CsSc2CAs (P4mm)

This crystal was derived from CsY2CAs (P4mm; itself a randomly generated crystal) by replacing Y by Lu, then replacing Lu by Sc.

PBEsol: plane-wave DFT (VASP), gave the structure
HSEsol: hybrid DFT (VASP), at the PBEsol geometry
PET-OMAD-S: machine-learned potential, relaxed for itself
r2SCAN: meta-GGA DFT (VASP), at the PBEsol geometry

Computing times, on virtual CPUs of a shared server
Method | k-points | One run
PBEsol (VASP) | 6×6×4 | 98 s on 1 CPU
r2SCAN (VASP) | 6×6×4 | 4.2 min on 1 CPU
HSEsol (VASP) | 3×3×2 | 97 s on 2 CPUs
PET-OMAD-S | n/a | under 1 s on 1 CPU
One run is the wall time to compute the 5-atom cell from scratch, at fixed geometry with those k-points, plus any analysis of its bands, orbitals and charges, which differs between methods.

The HSEsol k-mesh misses a band edge, which was reached by a step of 0.09 eV along the PBEsol bands. The formation energy's elemental references include diamond-cubic C.

The crystal is tetragonal (P4mm). Its primitive cell in fractional coordinates:
a, b, c = 4.402, 4.402, 7.419 Å; α, β, γ = 90°, 90°, 90°
C 0.5 0.5 0.6298
As 0 0 0.3526
Sc 0.5 0 0.5593
Sc 0 0.5 0.5593
Cs 0.5 0.5 0.0815

At 0 K, PET-OMAD-S finds no imaginary vibration in a supercell of 20 atoms.

Property | Method and value
Band gap (eV) | PBEsol gives 0.74, HSEsol gives 1.60, r2SCAN gives 0.97
Formation energy (eV/atom) | PBEsol gives −0.436, PET-OMAD-S gives −0.448
Volume per atom (Å³) | PBEsol gives 28.76, PET-OMAD-S gives 28.40
Bulk modulus (GPa) | PET-OMAD-S gives 33

In PBEsol the gap is nearly direct; the valence edge is mainly C p, Sc d and Sc p; the conduction edge is mainly Sc d.